Relaxed surfaces of RuIr2Te6 (C2/m)

Miller indices refer to the conventional cell with roughly a = 20.0 Å, b = 4.1 Å, c = 5.4 Å, beta = 90.5°. A slab's termination, or an adsorbate's site, needn't be the most stable one. Unless it was free, the lattice is the bulk crystal's, which may come from another functional.

A (100) slab (2 Ir, 1 Ru and 6 Te atoms), relaxed in RPBE:
9
Lattice="4.0846 0 0 0 5.4713 0 0 0 23.0814" pbc="T T F"
Te 0 3.594 7.313
Ir 2.042 2.3 8.424
Te 0 0.695 9.076
Te 2.042 3.499 10.708
Ru 0 5.011 11.541
Te 2.042 1.052 12.373
Te 0 3.856 14.005
Ir 2.042 2.251 14.658
Te 0 0.957 15.769

A (100) slab with O added as an adsorbate (4 Ir, 1 O, 2 Ru and 12 Te atoms), relaxed in RPBE with the first 10 atoms held:
19
Lattice="4.0846 5.4713 0 -4.0846 5.4713 0 0 0 23.0814" pbc="T T F"
Te 0 3.594 6.063
Te 0 9.065 6.063
Ir -2.042 7.771 7.174
Ir 2.042 7.771 7.174
Te 0 0.695 7.826
Te 0 6.167 7.826
Te -2.042 3.499 9.458
Te 2.042 3.499 9.458
Ru 0 5.011 10.291
Ru 0 10.482 10.291
Te -2.04 6.515 11.122
Te 2.04 6.515 11.122
Te 0 3.732 12.652
Te 0 9.362 12.754
Ir -2.043 7.734 13.394
Ir 2.043 7.734 13.394
O 0 4.766 14.416
Te 0 0.975 14.525
Te 0 6.756 14.757

A (100) slab with O added as an adsorbate (4 Ir, 1 O, 2 Ru and 12 Te atoms), relaxed in RPBE with the first 10 atoms held:
19
Lattice="4.0846 5.4713 0 -4.0846 5.4713 0 0 0 23.0814" pbc="T T F"
Te 0 3.594 6.063
Te 0 9.065 6.063
Ir -2.042 7.771 7.174
Ir 2.042 7.771 7.174
Te 0 0.695 7.826
Te 0 6.167 7.826
Te -2.042 3.499 9.458
Te 2.042 3.499 9.458
Ru 0 5.011 10.291
Ru 0 10.482 10.291
Te -2.048 6.52 11.142
Te 2.023 6.544 11.143
Te 0.03 3.888 12.713
Te 0.019 9.319 12.76
Ir -2.03 7.744 13.421
Ir 2.058 7.735 13.45
Te 0.002 6.375 14.484
Te 0.096 1.131 14.806
O -1.141 2.625 15.32

A (100) slab with O added as an adsorbate (4 Ir, 1 O, 2 Ru and 12 Te atoms), relaxed in RPBE with the first 10 atoms held:
19
Lattice="4.0846 5.4713 0 -4.0846 5.4713 0 0 0 23.0814" pbc="T T F"
Te 0 3.594 6.063
Te 0 9.065 6.063
Ir -2.042 7.771 7.174
Ir 2.042 7.771 7.174
Te 0 0.695 7.826
Te 0 6.167 7.826
Te -2.042 3.499 9.458
Te 2.042 3.499 9.458
Ru 0 5.011 10.291
Ru 0 10.482 10.291
Te -2.042 6.516 11.119
Te 2.042 6.516 11.119
Te 0 9.309 12.744
Te 0 3.848 12.756
Ir -2.012 7.706 13.419
Ir 2.012 7.706 13.419
Te 0 0.969 14.441
Te 0 6.463 14.586
O 0 0.355 16.175

A (100) slab (4 Ir, 2 Ru and 12 Te atoms), relaxed in RPBE with the first 10 atoms held:
18
Lattice="4.0846 5.4713 0 -4.0846 5.4713 0 0 0 23.0814" pbc="T T F"
Te 0 3.594 6.063
Te 0 9.065 6.063
Ir -2.042 7.771 7.174
Ir 2.042 7.771 7.174
Te 0 0.695 7.826
Te 0 6.167 7.826
Te -2.042 3.499 9.458
Te 2.042 3.499 9.458
Ru 0 5.011 10.291
Ru 0 10.482 10.291
Te -2.043 6.52 11.122
Te 2.043 6.52 11.122
Te 0 3.851 12.751
Te 0 9.322 12.756
Ir -2.043 7.722 13.405
Ir 2.043 7.722 13.405
Te 0 0.955 14.52
Te 0 6.427 14.518

A (100) slab with O2H added as an adsorbate (1 H, 4 Ir, 2 O, 2 Ru and 12 Te atoms), relaxed in RPBE with the first 10 atoms held:
21
Lattice="4.0846 5.4713 0 -4.0846 5.4713 0 0 0 23.0814" pbc="T T F"
Te 0 3.594 6.063
Te 0 9.065 6.063
Ir -2.042 7.771 7.174
Ir 2.042 7.771 7.174
Te 0 0.695 7.826
Te 0 6.167 7.826
Te -2.042 3.499 9.458
Te 2.042 3.499 9.458
Ru 0 5.011 10.291
Ru 0 10.482 10.291
Te 2.044 6.514 11.091
Te -2.043 6.551 11.168
Te -0.026 3.867 12.738
Te 0.033 9.349 12.736
Ir 2.045 7.7 13.389
Ir -2.045 7.776 13.514
Te -0.044 0.869 14.482
Te 0.048 6.346 14.485
O 2.198 3.416 15.276
O 1.205 3.078 16.316
H 1.77 2.589 16.946

A (100) slab with O2H added as an adsorbate (1 H, 4 Ir, 2 O, 2 Ru and 12 Te atoms), relaxed in RPBE with the first 10 atoms held:
21
Lattice="4.0846 5.4713 0 -4.0846 5.4713 0 0 0 23.0814" pbc="T T F"
Te 0 3.594 6.063
Te 0 9.065 6.063
Ir -2.042 7.771 7.174
Ir 2.042 7.771 7.174
Te 0 0.695 7.826
Te 0 6.167 7.826
Te -2.042 3.499 9.458
Te 2.042 3.499 9.458
Ru 0 5.011 10.291
Ru 0 10.482 10.291
Te -2.051 6.507 11.107
Te 2.042 6.541 11.152
Te 0.053 3.825 12.702
Te 0.013 9.35 12.771
Ir -2.017 7.694 13.395
Ir 2.071 7.706 13.46
Te -0.022 6.344 14.46
Te 0.067 0.962 14.633
O -1.694 3.203 15.53
O -0.387 2.702 16.015
H 1.776 8.239 16.157

A (201) slab (4 Ir, 2 Ru and 12 Te atoms), relaxed in RPBE with the first 8 atoms held:
18
Lattice="4.0846 0 0 2.0423 11.5718 0 0 0 23.6365" pbc="T T F"
Te 4.085 8.483 10.075
Te 2.042 2.698 10.381
Te 2.042 5.389 11.665
Te 2.042 11.175 11.971
Ir 2.042 1.26 12.601
Te 4.085 8.074 13.27
Ru 4.085 5.391 13.404
Te 4.085 2.709 13.538
Te 2.042 8.516 7.205
Ir 4.085 10.101 7.975
Te 4.085 0.147 8.407
Te 4.085 5.307 8.475
Ru 4.085 2.722 8.857
Ir 2.042 6.843 9.431
Ir 2.042 9.541 14.123
Te 4.085 11.209 14.827
Te 2.042 5.43 15.22
Te 2.042 8.084 16.313

A (201) slab (4 Ir, 2 Ru and 12 Te atoms), relaxed in RPBE with the first 9 atoms held:
18
Lattice="4.0846 0 0 2.0423 11.5718 0 0 0 23.6365" pbc="T T F"
Te 2.042 8.516 5.955
Ir 4.085 10.101 6.725
Te 4.085 0.147 7.157
Te 4.085 5.307 7.225
Ru 4.085 2.722 7.607
Ir 2.042 6.843 8.181
Te 4.085 8.483 8.825
Te 2.042 2.698 9.131
Te 2.042 5.389 10.415
Te 2.042 11.315 10.71
Ir 2.042 1.322 11.388
Te 4.085 8.141 11.95
Ru 4.085 5.513 12.068
Te 4.085 2.793 12.517
Ir 2.042 9.615 12.795
Te 4.085 11.265 13.567
Te 2.042 5.523 13.927
Te 2.042 8.17 15.005

A (201) slab (4 Ir, 2 Ru and 12 Te atoms), relaxed in RPBE with the first 9 atoms held:
18
Lattice="4.0846 0 0 2.0423 11.5718 0 0 0 23.6365" pbc="T T F"
Te 2.042 8.084 6.073
Te 2.042 5.43 7.166
Te 4.085 11.209 7.56
Ir 2.042 9.541 8.264
Te 4.085 2.709 8.849
Ru 4.085 5.391 8.983
Te 4.085 8.074 9.117
Ir 2.042 1.26 9.785
Te 2.042 11.175 10.415
Te 2.042 5.361 10.705
Te 2.042 2.66 11.985
Te 4.085 8.324 12.324
Ir 2.042 6.734 12.978
Ru 4.085 2.624 13.507
Te 4.085 0.028 13.867
Te 4.085 5.196 13.956
Ir 4.085 9.996 14.373
Te 2.042 8.433 15.191

A (201) slab with O added as an adsorbate (8 Ir, 1 O, 4 Ru and 24 Te atoms), relaxed in RPBE with the first 18 atoms held:
37
Lattice="8.1693 0 0 2.0423 11.5718 0 0 0 23.6365" pbc="T T F"
Te 2.042 8.084 6.073
Te 6.127 8.084 6.073
Te 2.042 5.43 7.166
Te 6.127 5.43 7.166
Te 4.085 11.209 7.56
Te 8.169 11.209 7.56
Ir 2.042 9.541 8.264
Ir 6.127 9.541 8.264
Te 4.085 2.709 8.849
Te 8.169 2.709 8.849
Ru 4.085 5.391 8.983
Ru 8.169 5.391 8.983
Te 4.085 8.074 9.117
Te 8.169 8.074 9.117
Ir 2.042 1.26 9.785
Ir 6.127 1.26 9.785
Te 2.042 11.175 10.415
Te 6.127 11.175 10.415
Te 6.127 5.302 10.73
Te 2.042 5.459 10.667
Te 2.042 2.763 11.813
Te 6.125 2.631 12.141
Te 4.095 8.345 12.285
Te 8.16 8.36 12.289
Ir 6.13 6.736 12.938
Ir 2.041 6.789 12.968
Ru 3.74 2.658 13.677
Ru 8.509 2.652 13.671
Te 0.011 0.007 13.847
Te 4.078 0.016 13.869
Te 4.084 5.311 14.013
Te 8.17 5.304 14.009
Ir 4.089 10.005 14.335
Ir 8.168 10.029 14.358
O 2.039 2.76 14.618
Te 2.032 8.466 15.186
Te 6.14 8.45 15.172

A (201) slab with O added as an adsorbate (8 Ir, 1 O, 4 Ru and 24 Te atoms), relaxed in RPBE with the first 18 atoms held:
37
Lattice="8.1693 0 0 2.0423 11.5718 0 0 0 23.6365" pbc="T T F"
Te 2.042 8.084 6.073
Te 6.127 8.084 6.073
Te 2.042 5.43 7.166
Te 6.127 5.43 7.166
Te 4.085 11.209 7.56
Te 8.169 11.209 7.56
Ir 2.042 9.541 8.264
Ir 6.127 9.541 8.264
Te 4.085 2.709 8.849
Te 8.169 2.709 8.849
Ru 4.085 5.391 8.983
Ru 8.169 5.391 8.983
Te 4.085 8.074 9.117
Te 8.169 8.074 9.117
Ir 2.042 1.26 9.785
Ir 6.127 1.26 9.785
Te 2.042 11.175 10.415
Te 6.127 11.175 10.415
Te 2.037 5.381 10.689
Te 6.132 5.379 10.684
Te 2.042 2.687 11.983
Te 6.127 2.688 11.982
Te 4.085 8.369 12.304
Te 8.169 8.37 12.311
Ir 6.132 6.749 12.954
Ir 2.039 6.76 12.959
Ru 8.169 2.645 13.517
Ru 4.084 2.677 13.613
Te 4.085 5.246 13.868
Te 8.17 5.215 13.949
Te 6.128 11.474 13.876
Te 8.168 0.047 13.97
Ir 4.063 9.977 14.427
Ir 8.19 9.977 14.439
O 4.08 1.498 15.141
Te 2.042 8.382 15.227
Te 6.126 8.399 15.203

A (201) slab with O added as an adsorbate (8 Ir, 1 O, 4 Ru and 24 Te atoms), relaxed in RPBE with the first 18 atoms held:
37
Lattice="8.1693 0 0 2.0423 11.5718 0 0 0 23.6365" pbc="T T F"
Te 2.042 8.516 5.955
Te 6.127 8.516 5.955
Ir 4.085 10.101 6.725
Ir 8.169 10.101 6.725
Te 4.085 0.147 7.157
Te 8.169 0.147 7.157
Te 4.085 5.307 7.225
Te 8.169 5.307 7.225
Ru 4.085 2.722 7.607
Ru 8.169 2.722 7.607
Ir 2.042 6.843 8.181
Ir 6.127 6.843 8.181
Te 4.085 8.483 8.825
Te 8.169 8.483 8.825
Te 2.042 2.698 9.131
Te 6.127 2.698 9.131
Te 2.042 5.389 10.415
Te 6.127 5.389 10.415
Te 2.049 11.293 10.714
Te 6.121 11.293 10.714
Ir 2.042 1.306 11.387
Ir 6.127 1.309 11.374
Te 8.17 8.136 11.902
Te 4.085 8.145 11.982
Ru 4.084 5.516 12.111
Ru 8.17 5.502 12.074
Te 4.087 2.767 12.523
Te 8.168 2.766 12.516
Ir 2.009 9.616 12.853
Ir 6.161 9.616 12.852
Te 4.085 11.277 13.597
Te 8.169 11.303 13.57
Te 2.016 5.452 13.894
Te 6.154 5.452 13.894
Te 1.887 8.181 14.996
Te 6.282 8.181 14.995
O 8.169 8.145 15.748

A (201) slab with O2H added as an adsorbate (1 H, 8 Ir, 2 O, 4 Ru and 24 Te atoms), relaxed in RPBE with the first 18 atoms held:
39
Lattice="8.1693 0 0 2.0423 11.5718 0 0 0 23.6365" pbc="T T F"
Te 2.042 8.084 6.073
Te 6.127 8.084 6.073
Te 2.042 5.43 7.166
Te 6.127 5.43 7.166
Te 4.085 11.209 7.56
Te 8.169 11.209 7.56
Ir 2.042 9.541 8.264
Ir 6.127 9.541 8.264
Te 4.085 2.709 8.849
Te 8.169 2.709 8.849
Ru 4.085 5.391 8.983
Ru 8.169 5.391 8.983
Te 4.085 8.074 9.117
Te 8.169 8.074 9.117
Ir 2.042 1.26 9.785
Ir 6.127 1.26 9.785
Te 2.042 11.175 10.415
Te 6.127 11.175 10.415
Te 2.035 5.348 10.705
Te 6.138 5.338 10.7
Te 2.043 2.669 12.026
Te 6.19 2.668 12.015
Te 4.088 8.276 12.261
Te 8.18 8.273 12.275
Ir 2.043 6.73 12.949
Ir 6.142 6.722 12.934
Te 6.137 11.339 13.504
Ru 8.231 2.55 13.645
Te 2.054 11.457 13.645
Ru 4.158 2.662 13.748
Te 4.099 5.273 13.962
Te 8.17 5.278 14.073
Ir 4.094 9.915 14.31
Ir 8.178 9.913 14.319
Te 2.051 8.392 15.231
Te 6.139 8.377 15.21
O 4.282 2.069 15.362
O 0.685 2.704 15.524
H 0.883 1.841 15.928

A (201) slab with O2H added as an adsorbate (1 H, 8 Ir, 2 O, 4 Ru and 24 Te atoms), relaxed in RPBE with the first 18 atoms held:
39
Lattice="8.1693 0 0 2.0423 11.5718 0 0 0 23.6365" pbc="T T F"
Te 2.042 8.084 6.073
Te 6.127 8.084 6.073
Te 2.042 5.43 7.166
Te 6.127 5.43 7.166
Te 4.085 11.209 7.56
Te 8.169 11.209 7.56
Ir 2.042 9.541 8.264
Ir 6.127 9.541 8.264
Te 4.085 2.709 8.849
Te 8.169 2.709 8.849
Ru 4.085 5.391 8.983
Ru 8.169 5.391 8.983
Te 4.085 8.074 9.117
Te 8.169 8.074 9.117
Ir 2.042 1.26 9.785
Ir 6.127 1.26 9.785
Te 2.042 11.175 10.415
Te 6.127 11.175 10.415
Te 6.127 5.3 10.726
Te 2.042 5.404 10.687
Te 2.043 2.715 11.883
Te 6.126 2.621 12.084
Te 4.09 8.279 12.303
Te 8.163 8.291 12.305
Ir 2.041 6.737 12.982
Ir 6.128 6.7 12.955
Ru 3.92 2.594 13.574
Ru 8.334 2.593 13.572
Te 2.06 11.524 13.736
Te 6.109 11.525 13.739
Te 4.083 5.219 14.002
Te 8.171 5.217 13.998
Ir 4.086 9.943 14.334
Ir 8.167 9.981 14.333
O 2.041 2.744 14.744
Te 2.029 8.424 15.205
Te 6.14 8.409 15.194
O 2.039 2.023 16.054
H 2.028 2.794 16.655
